Relaxed surfaces of Ca6MgRh2 (Immm)

Miller indices refer to the conventional cell with roughly a = 9.7 Å, b = 9.8 Å, c = 11.2 Å. A slab's termination, or an adsorbate's site, needn't be the most stable one. Unless it was free, the lattice is the bulk crystal's, which may come from another functional.

A (100) slab with H added as an adsorbate (24 Ca, 1 H, 4 Mg and 8 Rh atoms), relaxed in RPBE with the first 18 atoms held:
37
Lattice="9.9477 0 0 0 11.279 0 0 0 24.0344" pbc="T T F"
Ca 1.756 0 6.509
Ca 8.192 0 6.509
Ca 0 3.884 6.608
Ca 0 7.395 6.608
Mg 4.974 5.639 8.088
Rh 0 1.519 8.199
Rh 0 9.76 8.199
Mg 4.974 0 8.343
Ca 2.936 2.948 8.341
Ca 7.011 2.948 8.341
Ca 2.936 8.331 8.341
Ca 7.011 8.331 8.341
Rh 2.006 5.639 8.411
Rh 7.942 5.639 8.411
Ca 0 3.874 10.036
Ca 0 7.405 10.036
Ca 1.77 0 10.318
Ca 8.178 0 10.318
Ca 3.184 5.627 11.234
Ca 6.764 5.627 11.234
Ca 4.974 1.831 11.5
Ca 4.974 9.499 11.468
Mg 0 5.699 13.147
Rh 3.167 11.269 13.079
Rh 6.781 11.269 13.079
Ca 2.019 8.655 13.189
Ca 7.928 8.655 13.189
Ca 1.948 2.632 13.303
Ca 8 2.632 13.303
Rh 4.974 7.141 13.328
Rh 4.974 4.159 13.369
Mg 0 0.066 13.526
H 0 1.887 14.226
Ca 4.974 1.748 14.918
Ca 4.974 9.52 14.92
Ca 3.209 5.666 15.027
Ca 6.739 5.666 15.027

A (100) slab with H added as an adsorbate (24 Ca, 1 H, 4 Mg and 8 Rh atoms), relaxed in RPBE with the first 18 atoms held:
37
Lattice="9.9477 0 0 0 11.279 0 0 0 24.0344" pbc="T T F"
Ca 1.756 0 6.509
Ca 8.192 0 6.509
Ca 0 3.884 6.608
Ca 0 7.395 6.608
Mg 4.974 5.639 8.088
Rh 0 1.519 8.199
Rh 0 9.76 8.199
Mg 4.974 0 8.343
Ca 2.936 2.948 8.341
Ca 7.011 2.948 8.341
Ca 2.936 8.331 8.341
Ca 7.011 8.331 8.341
Rh 2.006 5.639 8.411
Rh 7.942 5.639 8.411
Ca 0 3.874 10.036
Ca 0 7.405 10.036
Ca 1.77 0 10.318
Ca 8.178 0 10.318
Ca 3.197 5.639 11.229
Ca 6.749 5.639 11.211
Ca 4.981 1.762 11.529
Ca 4.981 9.517 11.529
Rh 7.039 0 13.128
Ca 2.05 2.672 13.242
Ca 7.928 2.689 13.195
Mg 0.012 5.639 13.197
Ca 2.05 8.607 13.242
Ca 7.928 8.59 13.195
Rh 4.978 4.125 13.346
Rh 4.978 7.154 13.346
Rh 2.926 0 13.399
Mg 0.013 0 13.505
Ca 4.996 1.726 14.95
Ca 4.996 9.553 14.95
Ca 3.236 5.639 15.041
Ca 6.743 5.639 15.026
H 3.231 0 15.075

A (100) slab with H added as an adsorbate (24 Ca, 1 H, 4 Mg and 8 Rh atoms), relaxed in RPBE with the first 18 atoms held:
37
Lattice="9.9477 0 0 0 11.279 0 0 0 24.0344" pbc="T T F"
Ca 1.756 0 6.509
Ca 8.192 0 6.509
Ca 0 3.884 6.608
Ca 0 7.395 6.608
Mg 4.974 5.639 8.088
Rh 0 1.519 8.199
Rh 0 9.76 8.199
Mg 4.974 0 8.343
Ca 2.936 2.948 8.341
Ca 7.011 2.948 8.341
Ca 2.936 8.331 8.341
Ca 7.011 8.331 8.341
Rh 2.006 5.639 8.411
Rh 7.942 5.639 8.411
Ca 0 3.874 10.036
Ca 0 7.405 10.036
Ca 1.77 0 10.318
Ca 8.178 0 10.318
Ca 3.21 5.618 11.219
Ca 6.774 5.644 11.189
Ca 4.936 1.769 11.536
Ca 4.952 9.508 11.48
Ca 7.905 8.591 13.119
Rh 2.941 11.26 13.093
Rh 6.985 11.261 13.084
Rh 5.215 4.229 13.227
Mg 0.014 5.649 13.153
Ca 7.873 2.68 13.255
Ca 2.064 8.55 13.296
Ca 1.916 2.64 13.397
Rh 4.989 7.165 13.351
Mg 9.904 11.232 13.386
Ca 5.04 9.64 14.88
Ca 4.766 1.978 14.981
Ca 3.257 5.419 15.013
Ca 6.804 5.742 15.041
H 2.831 3.177 15.466

A (100) slab with CO added as an adsorbate (1 C, 24 Ca, 4 Mg, 1 O and 8 Rh atoms), relaxed in RPBE with the first 18 atoms held:
38
Lattice="9.9477 0 0 0 11.279 0 0 0 24.0344" pbc="T T F"
Ca 1.756 0 6.509
Ca 8.192 0 6.509
Ca 0 3.884 6.608
Ca 0 7.395 6.608
Mg 4.974 5.639 8.088
Rh 0 1.519 8.199
Rh 0 9.76 8.199
Mg 4.974 0 8.343
Ca 2.936 2.948 8.341
Ca 7.011 2.948 8.341
Ca 2.936 8.331 8.341
Ca 7.011 8.331 8.341
Rh 2.006 5.639 8.411
Rh 7.942 5.639 8.411
Ca 0 3.874 10.036
Ca 0 7.405 10.036
Ca 1.77 0 10.318
Ca 8.178 0 10.318
Ca 3.202 5.636 11.193
Ca 6.741 5.639 11.244
Ca 5.011 1.777 11.565
Ca 5.011 9.52 11.577
Rh 2.893 0 13.132
Ca 2.025 2.722 13.123
Ca 2.017 8.56 13.111
Mg 9.919 5.643 13.202
Ca 7.892 2.769 13.361
Rh 4.926 4.119 13.378
Rh 4.928 7.159 13.369
Ca 7.889 8.523 13.361
Mg 0.114 0.004 13.493
Rh 7.271 0.003 13.473
Ca 4.794 1.765 15.04
Ca 3.109 5.648 15.021
Ca 6.599 5.647 15.124
Ca 4.769 9.482 15.057
C 6.857 11.245 15.245
O 6.186 11.265 16.293

A (100) slab with CO added as an adsorbate (1 C, 24 Ca, 4 Mg, 1 O and 8 Rh atoms), relaxed in RPBE with the first 18 atoms held:
38
Lattice="9.9477 0 0 0 11.279 0 0 0 24.0344" pbc="T T F"
Ca 1.756 0 6.509
Ca 8.192 0 6.509
Ca 0 3.884 6.608
Ca 0 7.395 6.608
Mg 4.974 5.639 8.088
Rh 0 1.519 8.199
Rh 0 9.76 8.199
Mg 4.974 0 8.343
Ca 2.936 2.948 8.341
Ca 7.011 2.948 8.341
Ca 2.936 8.331 8.341
Ca 7.011 8.331 8.341
Rh 2.006 5.639 8.411
Rh 7.942 5.639 8.411
Ca 0 3.874 10.036
Ca 0 7.405 10.036
Ca 1.77 0 10.318
Ca 8.178 0 10.318
Ca 6.735 5.639 11.204
Ca 3.145 5.639 11.286
Ca 4.997 1.889 11.466
Ca 4.997 9.39 11.466
Ca 7.964 2.625 13.098
Ca 7.964 8.654 13.098
Rh 6.528 0 13.231
Mg 0.053 5.639 13.211
Ca 2.05 2.482 13.37
Rh 4.956 4.161 13.369
Rh 4.956 7.118 13.369
Ca 2.05 8.797 13.37
Rh 3.616 0 13.714
Ca 6.815 5.639 14.997
C 2.36 0 15.056
Ca 3.217 5.639 15.064
Mg 8.231 0 15.211
Ca 5.213 1.907 15.178
Ca 5.213 9.372 15.178
O 1.604 0 15.986

A (100) slab (24 Ca, 4 Mg and 8 Rh atoms), relaxed in RPBE with the first 18 atoms held:
36
Lattice="9.9477 0 0 0 11.279 0 0 0 24.0344" pbc="T T F"
Ca 1.756 0 6.509
Ca 8.192 0 6.509
Ca 0 3.884 6.608
Ca 0 7.395 6.608
Mg 4.974 5.639 8.088
Rh 0 1.519 8.199
Rh 0 9.76 8.199
Mg 4.974 0 8.343
Ca 2.936 2.948 8.341
Ca 7.011 2.948 8.341
Ca 2.936 8.331 8.341
Ca 7.011 8.331 8.341
Rh 2.006 5.639 8.411
Rh 7.942 5.639 8.411
Ca 0 3.874 10.036
Ca 0 7.405 10.036
Ca 1.77 0 10.318
Ca 8.178 0 10.318
Ca 3.203 5.64 11.211
Ca 6.745 5.64 11.208
Ca 4.97 1.757 11.497
Ca 4.97 9.52 11.496
Rh 2.942 0 13.111
Rh 6.992 0 13.119
Ca 2.029 2.686 13.19
Ca 7.906 2.687 13.187
Mg 9.945 5.639 13.179
Ca 2.029 8.593 13.19
Ca 7.906 8.591 13.188
Rh 4.975 4.118 13.326
Rh 4.975 7.162 13.327
Mg 9.945 0 13.447
Ca 4.967 1.746 14.91
Ca 4.967 9.537 14.907
Ca 3.222 5.639 15.013
Ca 6.728 5.639 15.011

A (121) slab (36 Ca, 6 Mg and 12 Rh atoms, net moment 0.6 μB), relaxed in r2SCAN+rVV10 with the first 23 atoms held:
54
Lattice="8.8155 0 0 -1.4209 14.625 0 0 0 27.6818" pbc="T T F"
Ca 4.811 5.927 11.562
Ca 7.918 3.223 11.763
Mg 7.367 8.097 11.815
Ca 6.816 12.972 11.867
Ca 1.107 10.268 12.068
Ca 1.328 6.364 12.508
Ca 6.042 0.779 13.168
Ca 2.587 3.03 13.227
Ca 1.08 13.721 13.203
Rh 5.516 3.624 13.334
Rh 0.41 0.896 13.543
Mg 3.95 11.884 13.841
Rh 0.096 8.247 14.139
Rh 3.805 5.52 14.348
Ca 6.734 6.114 14.455
Ca 3.279 8.365 14.514
Ca 6.821 10.047 14.479
Ca 7.993 2.78 15.174
Ca 6.793 13.501 15.614
Ca 1.085 10.797 15.815
Mg 1.954 1.046 15.867
Ca 1.403 5.921 15.919
Ca 4.51 3.217 16.12
Ca 1.55 12.532 7.589
Ca 4.619 10.151 7.788
Mg 5.68 0.572 7.981
Ca 6.752 13.233 8.512
Ca 7.425 6.073 8.914
Ca 2.661 7.72 9.149
Ca -0.644 9.883 9.064
Rh 2.324 10.558 9.426
Rh 5.843 8.072 9.682
Mg 1.84 4.356 9.878
Rh 0.338 12.528 10.112
Rh 6.925 0.509 10.291
Ca 1.263 0.799 10.318
Ca 4.842 2.499 10.435
Ca 3.307 13.178 10.419
Ca 4.6 9.879 11.203
Ca 3.338 13.872 16.467
Rh 2.205 8.591 17.052
Ca 8.001 8.312 17.279
Ca 4.588 10.546 17.277
Ca 4.307 6.778 17.567
Rh 7.569 11.154 17.55
Mg 7.419 4.791 17.807
Rh 3.499 1.031 17.983
Rh 5.628 13.129 18.256
Ca 6.725 1.353 18.517
Ca -0.146 13.728 18.554
Ca 1.86 2.978 18.757
Ca 1.396 10.138 19.201
Ca 3.345 13.518 19.868
Ca 6.536 11.215 20.077

A (100) slab (36 Ca, 6 Mg and 12 Rh atoms, net moment 1.5 μB), relaxed in r2SCAN+rVV10:
54
Lattice="9.7438 0 0 0 10.9764 0 0 0 28.8025" pbc="T T F"
Ca 1.746 0 7.67
Ca 7.998 0 7.67
Ca 0 3.776 7.863
Ca 0 7.2 7.863
Mg 4.872 5.488 9.297
Rh 0 1.41 9.39
Rh 0 9.566 9.39
Mg 4.872 0 9.571
Ca 2.864 2.873 9.558
Ca 6.88 2.873 9.558
Ca 2.864 8.103 9.558
Ca 6.88 8.103 9.558
Rh 1.85 5.488 9.671
Rh 7.894 5.488 9.671
Ca 0 3.703 11.26
Ca 0 7.273 11.26
Ca 1.75 0 11.507
Ca 7.994 0 11.507
Ca 3.144 5.488 12.367
Ca 6.6 5.488 12.367
Ca 4.872 1.756 12.711
Ca 4.872 9.221 12.711
Mg 0 0 14.401
Rh 2.794 0 14.401
Rh 6.95 0 14.401
Ca 2.031 2.671 14.401
Ca 7.713 2.671 14.401
Rh 4.872 4.125 14.401
Mg 0 5.488 14.401
Rh 4.872 6.851 14.401
Ca 2.031 8.305 14.401
Ca 7.713 8.305 14.401
Ca 4.872 1.756 16.091
Ca 4.872 9.221 16.091
Ca 3.144 5.488 16.435
Ca 6.6 5.488 16.435
Ca 1.75 0 17.296
Ca 7.994 0 17.296
Ca 0 3.703 17.543
Ca 0 7.273 17.543
Rh 1.85 5.488 19.131
Rh 7.894 5.488 19.131
Mg 4.872 0 19.232
Ca 2.864 2.873 19.245
Ca 6.88 2.873 19.245
Ca 2.864 8.103 19.245
Ca 6.88 8.103 19.245
Rh 0 1.41 19.413
Rh 0 9.566 19.413
Mg 4.872 5.488 19.505
Ca 0 3.776 20.94
Ca 0 7.2 20.94
Ca 1.746 0 21.132
Ca 7.998 0 21.132

A (011) slab (48 Ca, 8 Mg and 16 Rh atoms, net moment 0.8 μB), relaxed in r2SCAN+rVV10:
72
Lattice="8.8155 0 0 -2.0097 16.2645 0 0 0 29.5938" pbc="T T F"
Mg 3.715 2.47 7.631
Ca 1.477 12.754 7.578
Ca 6.727 4.463 7.665
Ca 6.298 0.372 8.739
Ca 2.753 5.668 8.707
Ca 0.902 8.561 8.754
Ca 6.247 13.82 8.754
Rh -0.427 5.639 9.3
Rh 3.079 13.724 9.314
Ca 0.596 2.703 9.693
Ca 6.106 7.578 9.718
Ca 3.941 10.842 9.707
Ca 0.722 15.79 9.703
Rh 3.14 7.98 10.377
Rh 6.565 16.086 10.407
Ca 4.077 2.737 10.872
Ca 7.456 10.837 10.855
Mg 6.833 4.547 11.12
Mg 1.399 12.673 11.058
Ca 0.819 6.426 11.507
Ca 4.261 14.542 11.536
Rh 5.041 9.226 11.928
Rh 1.617 1.075 11.997
Ca 7.503 1.563 12.474
Ca 4.317 6.328 12.482
Ca 2.091 9.689 12.479
Ca -1.062 14.45 12.478
Rh 5.285 3.525 13.235
Rh -0.12 11.658 13.209
Ca 3.994 0.636 13.602
Ca 2.112 3.436 13.609
Ca 7.385 8.755 13.59
Ca 5.537 11.563 13.616
Ca 7.373 4.908 14.432
Ca 1.966 13.036 14.397
Mg 1.438 6.827 14.787
Mg 4.834 14.95 14.807
Ca 0.909 0.604 15.161
Ca 4.307 8.741 15.197
Ca 6.17 2.076 15.985
Ca 4.288 4.877 15.992
Ca 0.735 10.214 15.978
Ca -1.112 13.021 16.003
Rh 2.997 1.987 16.359
Rh 6.392 10.119 16.385
Ca 0.779 3.949 17.119
Ca 7.334 7.326 17.115
Ca 4.182 12.087 17.115
Ca 1.955 15.449 17.112
Rh 6.665 4.437 17.597
Rh 1.231 12.551 17.665
Ca 2.011 7.235 18.058
Ca 5.453 15.351 18.087
Mg 1.449 0.965 18.474
Mg 4.873 9.103 18.536
Ca 4.205 2.775 18.722
Ca -1.184 10.94 18.739
Rh -0.292 5.69 19.187
Rh 3.132 13.797 19.217
Ca 7.686 2.809 19.9
Ca 5.55 5.986 19.891
Ca 2.332 10.935 19.887
Ca 0.167 14.198 19.875
Rh 3.194 8.052 20.28
Rh 6.699 16.138 20.293
Ca 0.025 7.956 20.84
Ca 5.37 13.215 20.839
Ca 1.984 5.14 20.855
Ca 3.519 16.109 20.887
Ca 1.555 1.05 21.929
Mg 4.566 3.042 21.963
Ca 4.795 9.022 22.016

A (110) slab (48 Ca, 8 Mg and 16 Rh atoms, net moment 1 μB), relaxed in r2SCAN+rVV10:
72
Lattice="10.9764 0 0 0 13.7975 0 0 0 28.8175" pbc="T T F"
Mg 5.488 0.467 7.63
Mg 0 0.057 7.711
Ca 5.488 10.382 8.39
Ca 0 3.628 8.484
Ca 2.225 8.145 8.979
Ca 8.751 8.145 8.979
Ca 2.815 1.318 9.117
Ca 8.161 1.318 9.117
Ca 3.753 4.508 9.718
Ca 7.223 4.508 9.718
Ca 1.757 11.453 9.672
Ca 9.219 11.453 9.672
Rh 5.488 1.912 9.825
Rh 0 9.157 10.303
Ca 5.488 12.892 10.733
Rh 4.081 10.224 10.786
Rh 6.896 10.224 10.786
Rh 1.435 3.377 10.888
Rh 9.541 3.377 10.888
Ca 0 6.032 10.942
Ca 5.488 7.646 11.023
Ca 0 0.715 11.156
Ca 3.742 2.239 12.259
Ca 7.235 2.239 12.259
Ca 1.885 9.123 12.341
Ca 9.092 9.123 12.341
Rh 0 11.624 12.333
Rh 5.488 4.921 12.354
Ca 2.853 5.458 12.942
Ca 8.123 5.458 12.942
Ca 2.62 12.401 12.865
Ca 8.356 12.401 12.865
Ca 5.488 10.153 13.521
Ca 0 3.191 13.553
Mg 0 6.867 14.44
Mg 5.488 6.925 14.365
Mg 5.488 13.758 14.378
Mg 0 13.701 14.452
Ca 5.488 3.638 15.264
Ca 0 10.472 15.297
Ca 2.635 1.371 15.876
Ca 8.342 1.371 15.876
Ca 2.868 8.224 15.953
Ca 8.109 8.224 15.953
Rh 0 1.907 16.463
Rh 5.488 9.002 16.485
Ca 3.603 11.503 16.476
Ca 7.373 11.503 16.476
Ca 1.746 4.589 16.559
Ca 9.23 4.589 16.559
Ca 5.488 6.113 17.662
Ca 0 12.979 17.794
Ca 5.488 0.796 17.876
Rh 4.053 3.451 17.93
Rh 6.923 3.451 17.93
Rh 1.407 10.401 18.032
Rh 9.569 10.401 18.032
Ca 0 7.734 18.085
Rh 5.488 11.468 18.515
Rh 0 4.916 18.993
Ca 1.735 2.32 19.099
Ca 9.241 2.32 19.099
Ca 3.731 9.173 19.145
Ca 7.245 9.173 19.145
Ca 2.673 5.51 19.7
Ca 8.304 5.51 19.7
Ca 3.263 12.481 19.839
Ca 7.713 12.481 19.839
Ca 5.488 3.2 20.333
Ca 0 10.244 20.428
Mg 5.488 6.771 21.106
Mg 0 6.361 21.188

A (101) slab (48 Ca, 8 Mg and 16 Rh atoms, net moment 1.5 μB), relaxed in r2SCAN+rVV10:
72
Lattice="8.8155 0 0 1.9544 16.2412 0 0 0 29.6146" pbc="T T F"
Mg 5.568 2.156 7.715
Ca 8.268 0.357 8.841
Rh 7.226 6.924 8.814
Rh 3.831 14.971 8.833
Ca 4.775 8.535 8.878
Ca 8.167 4.157 9.08
Ca 6.718 15.205 9.07
Ca 2.518 1.706 9.247
Ca 4.764 5.165 9.215
Ca 1.264 7.078 9.157
Ca 7.88 9.831 9.199
Ca 4.773 12.303 9.153
Ca 10.196 13.244 9.227
Rh 0.428 2.253 11.037
Rh 3.44 6.862 11.034
Rh 5.816 10.382 11.034
Mg 7.465 12.599 11.046
Rh 8.887 14.954 11.024
Ca 6.008 1.872 11.071
Mg 2.034 4.486 11.07
Ca 2.556 9.988 11.133
Ca 6.664 7.28 11.361
Ca 3.249 15.372 11.373
Ca 8.058 3.963 12.918
Ca 1.435 7.264 12.948
Ca 4.651 12.074 12.938
Ca 6.843 15.391 12.897
Ca 2.629 2.02 13.312
Ca 4.537 4.917 13.319
Ca 8.004 10.137 13.299
Ca 9.939 13.043 13.298
Ca 7.92 0.605 13.578
Ca 4.484 8.704 13.593
Rh 5.551 2.176 13.87
Rh 2.11 10.284 13.914
Mg 7.358 6.793 14.806
Mg 3.973 14.922 14.808
Rh 3.825 3.297 15.744
Rh 9.221 11.431 15.701
Ca 1.456 4.869 16.036
Ca 6.848 13.011 16.021
Ca 4.84 0.557 16.295
Ca 6.748 3.453 16.303
Ca 1.393 8.672 16.317
Ca 3.327 11.578 16.316
Ca 1.319 1.511 16.697
Ca 4.488 6.323 16.718
Ca 6.68 9.64 16.676
Ca 9.896 14.451 16.666
Ca 8.082 6.343 18.242
Ca 4.667 14.435 18.254
Mg 7.343 0.987 18.544
Ca 3.369 3.601 18.544
Ca 8.775 11.727 18.481
Rh 8.948 3.22 18.577
Rh 2.444 6.761 18.591
Mg 3.866 9.115 18.568
Rh 5.515 11.333 18.581
Rh 7.891 14.853 18.581
Ca 4.613 0.309 20.4
Ca 6.859 3.767 20.367
Ca 1.135 8.47 20.388
Ca 3.451 11.884 20.416
Ca 1.21 1.317 20.535
Ca 4.613 6.51 20.545
Ca 6.558 9.412 20.461
Ca 10.067 14.637 20.457
Ca 6.557 13.18 20.737
Ca 1.108 5.117 20.773
Rh 7.5 6.744 20.782
Rh 4.105 14.791 20.801
Mg 3.808 3.317 21.9

A (112) slab (36 Ca, 6 Mg and 12 Rh atoms, net moment 0.8 μB), relaxed in r2SCAN+rVV10 with the first 26 atoms held:
54
Lattice="8.8155 0 0 -0.0276 13.7975 0 0 0 29.5662" pbc="T T F"
Rh 0.096 8.855 11.72
Ca 4.483 12.346 11.805
Ca 3.279 9.13 12.001
Ca 1.107 6.074 12.52
Ca 1.408 0.776 12.751
Ca 8.024 11.519 13.27
Ca 6.821 8.302 13.466
Ca 6.741 1.403 13.584
Rh 2.392 11.793 13.551
Rh 0.402 3.424 13.711
Ca 3.331 3.237 14.285
Ca 6.816 4.618 14.807
Mg 3.95 6.871 14.783
Ca 1.085 9.125 14.759
Mg 3.936 13.77 14.783
Ca 4.57 10.506 15.282
Rh 7.498 10.319 15.855
Rh 5.509 1.949 16.015
Ca 1.16 12.339 15.982
Ca 1.08 5.44 16.1
Ca 8.692 2.224 16.296
Ca 6.492 12.966 16.815
Ca 6.793 7.668 17.046
Ca 4.621 4.613 17.565
Ca 3.418 1.397 17.761
Rh 7.805 4.888 17.846
Ca 7.221 4.763 7.534
Ca 4.761 7.562 8.641
Ca 2.497 4.648 9.094
Ca 1.319 8.387 9.19
Rh 5.725 4.991 9.549
Rh 3.803 10.09 9.636
Ca 6.706 10.137 10.11
Ca 4.566 2.256 10.441
Mg 7.455 6.818 10.426
Ca 1.413 11.522 10.552
Mg 7.385 13.716 10.605
Ca 8.118 3.467 10.942
Rh 2.25 3.569 11.669
Ca 4.552 5.464 11.848
Ca 3.348 8.278 17.719
Rh 5.651 10.174 17.898
Ca 8.598 10.275 18.624
Mg 0.516 0.027 18.961
Ca 6.488 2.22 19.015
Mg 0.445 6.925 19.14
Ca 3.334 11.487 19.125
Ca 1.195 3.606 19.456
Rh 4.097 3.653 19.93
Rh 2.175 8.752 20.017
Ca 6.581 5.356 20.377
Ca 5.404 9.094 20.473
Ca 3.139 6.181 20.925
Ca 0.679 8.979 22.032

A (211) slab (36 Ca, 6 Mg and 12 Rh atoms, net moment 0.8 μB), relaxed in r2SCAN+rVV10 with the first 23 atoms held:
54
Lattice="8.8155 0 0 1.4485 14.6056 0 0 0 27.4842" pbc="T T F"
Ca 5.959 2.761 11.567
Ca 2.879 4.289 11.684
Ca 9.394 9.243 11.743
Mg 6.861 14.069 11.713
Ca 6.315 10.771 11.86
Rh 5.281 5.818 12.221
Ca 8.21 5.4 12.656
Rh 3.868 1.481 12.877
Ca 0.685 1.858 12.987
Ca 9.417 12.655 13.379
Ca 4.084 13.685 13.54
Mg 3.444 10.283 13.742
Ca 2.805 6.882 13.944
Ca 6.287 7.911 14.105
Ca 4.755 4.103 14.497
Rh 1.572 4.48 14.607
Ca 6.046 0.561 14.828
Rh 0.159 0.143 15.263
Ca 9.389 9.796 15.624
Ca 6.31 11.323 15.742
Ca 2.561 1.672 15.8
Mg 8.843 6.498 15.771
Ca 8.297 3.2 15.917
Ca 3.859 10.068 7.686
Ca 9.77 11.827 7.725
Rh 3.324 13.17 8.515
Ca 6.118 12.813 8.675
Ca 7.563 9.388 8.934
Ca 1.09 6.775 9.199
Rh 1.732 9.474 9.257
Ca 6.149 5.718 9.476
Ca 9.598 14.554 9.731
Mg 8.898 3.4 9.841
Ca 2.781 0.869 10.087
Rh 8.356 12.071 10.395
Ca 2.751 11.753 10.641
Ca 4.095 8.174 10.833
Rh 6.988 7.758 11.166
Rh 8.653 12.903 16.375
Ca 2.785 12.433 16.706
Ca 4.141 8.883 16.853
Rh 7.362 8.462 17.046
Ca 2.649 5.075 17.365
Mg 5.404 2.649 17.617
Ca 6.06 6.052 17.756
Ca 6.147 13.913 17.946
Ca 8.271 0.332 18.084
Rh 4.944 11.374 18.42
Ca 8.168 11.231 18.577
Ca 9.449 7.601 18.791
Rh 3.527 7.396 18.952
Ca 5.937 8.882 19.706
Ca 2.827 10.036 19.845
Mg 3.668 13.125 19.855

A (411) slab (60 Ca, 10 Mg and 20 Rh atoms, net moment 2.3 μB), relaxed in r2SCAN+rVV10 with the first 37 atoms held:
90
Lattice="14.6773 0 0 5.5986 15.3705 0 0 0 28.2365" pbc="T T F"
Mg 9.703 8.812 11.803
Ca 6.255 9.155 11.918
Ca 5.314 3.486 12.134
Ca 10.151 15.15 12.141
Rh 18.421 10.285 12.296
Rh 13.965 11.401 12.671
Ca 1.916 1.998 12.885
Ca 8.934 12.017 12.877
Ca 12.653 3.209 12.96
Ca 7.623 5.953 12.961
Ca 3.682 7.164 13.036
Mg 5.599 12.266 12.96
Ca 16.94 12.515 13.044
Rh 11.91 13.131 13.25
Rh 7.454 14.248 13.625
Ca 14.962 5.676 13.787
Ca 15.724 9.383 13.78
Ca 14.021 0.007 14.003
Mg 10.573 0.35 14.118
Ca 7.125 0.694 14.233
Ca 11.783 10.395 14.45
Ca 11.021 6.688 14.457
Rh 4.613 1.823 14.612
Rh 14.835 2.94 14.986
Ca 9.804 3.556 15.193
Ca 8.385 8.907 15.2
Mg 6.469 3.805 15.276
Ca 4.444 10.118 15.275
Ca 14.092 12.862 15.277
Ca 3.133 4.054 15.359
Ca 10.151 14.074 15.352
Rh 12.78 4.67 15.566
Rh 8.324 5.787 15.94
Ca 1.916 0.922 16.095
Ca 6.753 12.585 16.102
Ca 5.812 6.916 16.319
Mg 17.042 7.259 16.434
Ca 11.946 1.379 7.728
Ca 9.298 3.549 8.329
Ca 16.039 13.784 8.43
Ca 5.448 4.518 8.594
Rh 19.021 14.724 9.046
Ca 6.925 0.945 9.12
Ca 7.596 7.255 9.259
Rh 9.688 0.882 9.427
Mg 3.392 1.834 9.654
Ca 14.515 2.161 9.661
Ca 3.575 8.204 9.835
Ca 18.953 12.006 9.895
Rh 11.815 3.151 10.11
Rh 7.645 4.711 10.306
Mg 13.809 5.344 10.453
Ca 2.434 5.069 10.609
Ca 15.657 10.402 10.601
Ca 6.776 14.424 10.664
Ca 10.527 5.596 10.759
Rh 5.38 6.255 10.826
Ca 11.835 11.707 10.78
Ca 11.942 0.276 11.014
Rh 15.719 7.321 11.49
Ca 9.122 2.565 11.591
Ca 14.149 14.155 11.57
Ca 13.151 8.376 11.749
Ca 13.594 7.68 16.486
Ca 12.63 1.943 16.743
Rh 11.031 8.736 16.742
Ca 17.477 13.564 16.702
Ca 9.255 0.424 17.288
Rh 6.693 9.808 17.4
Ca 5.281 1.608 17.544
Ca 14.931 4.373 17.507
Ca 16.22 10.479 17.495
Ca 9.658 10.993 17.591
Ca 11.107 5.62 17.665
Mg 12.934 10.7 17.795
Rh 4.516 11.578 17.998
Rh 14.836 12.83 18.131
Ca 7.608 4.17 18.292
Ca 8.524 7.855 18.39
Ca 12.241 13.892 18.637
Mg 8.758 14.16 18.561
Ca 5.312 14.583 18.794
Ca 4.482 8.891 18.927
Rh 11.727 0.17 19.01
Rh 7.671 1.372 19.198
Ca 6.753 11.391 19.704
Ca 10.199 2.509 19.879
Ca 17.445 12.569 19.943
Mg 13.351 2.018 19.958
Ca 14.9 14.734 20.489

A (310) slab (48 Ca, 8 Mg and 16 Rh atoms, net moment 3 μB), relaxed in r2SCAN+rVV10:
72
Lattice="10.9764 0 0 -5.4882 15.4103 0 0 0 27.3735" pbc="T T F"
Ca 8.119 1.496 7.943
Ca 3.093 1.447 8.073
Ca 0.046 6.389 8.342
Rh 5.654 0.578 8.581
Ca -1.557 13.469 8.769
Ca 5.729 11.41 8.923
Ca 7.285 7.991 8.98
Ca 3.776 8.087 8.979
Mg 5.592 3.317 9.057
Ca 1.953 13.567 9.057
Mg 0.084 2.996 9.187
Ca 0.024 9.755 9.3
Ca 2.918 4.917 9.907
Ca 8.207 4.904 9.979
Ca 5.635 14.959 10.063
Rh 5.547 5.862 10.287
Rh -1.353 7.526 10.525
Rh 1.437 7.569 10.501
Rh -3.513 12.915 10.456
Rh 5.487 9.389 11.058
Ca 5.457 0.561 11.257
Ca -2.824 10.4 11.4
Ca 2.871 10.422 11.38
Mg -0.048 12.323 11.859
Ca 9.195 1.981 12.033
Ca 0.072 5.333 12.022
Mg 5.526 12.341 12.044
Ca 1.8 2.037 12.1
Ca 3.744 7.206 12.303
Ca 7.274 7.212 12.315
Ca 5.494 3.845 12.43
Ca -2.835 14.201 12.81
Ca 2.821 14.19 12.78
Ca 0.035 8.666 13.021
Rh 5.453 15.141 13.077
Rh 6.853 1.498 13.666
Rh 4.123 1.551 13.707
Rh 0.035 3.318 14.297
Ca 5.453 9.793 14.353
Ca 2.667 4.269 14.593
Ca 8.323 4.258 14.564
Ca -0.006 14.614 14.943
Ca -1.786 11.247 15.058
Ca 1.745 11.254 15.07
Ca 9.177 1.012 15.273
Ca 1.782 1.068 15.341
Mg -0.037 6.118 15.329
Ca 5.416 13.126 15.351
Mg 5.536 6.136 15.515
Ca 2.617 8.037 15.993
Ca -2.664 8.059 15.973
Ca 5.519 2.488 16.116
Rh 0.001 9.07 16.316
Rh 6.841 10.933 16.848
Rh -1.975 5.544 16.917
Rh 4.051 10.89 16.872
Rh -0.059 12.597 17.086
Ca -0.147 3.5 17.31
Ca -2.718 13.555 17.394
Ca 2.57 13.542 17.466
Ca 5.464 8.704 18.073
Mg 10.892 0.053 18.187
Ca 3.535 4.892 18.316
Mg -0.104 15.142 18.317
Ca 1.712 10.372 18.395
Ca -1.796 10.468 18.393
Ca -0.241 7.05 18.45
Ca 7.045 4.99 18.604
Rh 5.322 2.47 18.793
Ca 5.443 12.07 19.031
Ca 7.884 1.601 19.3
Ca 2.858 1.553 19.43
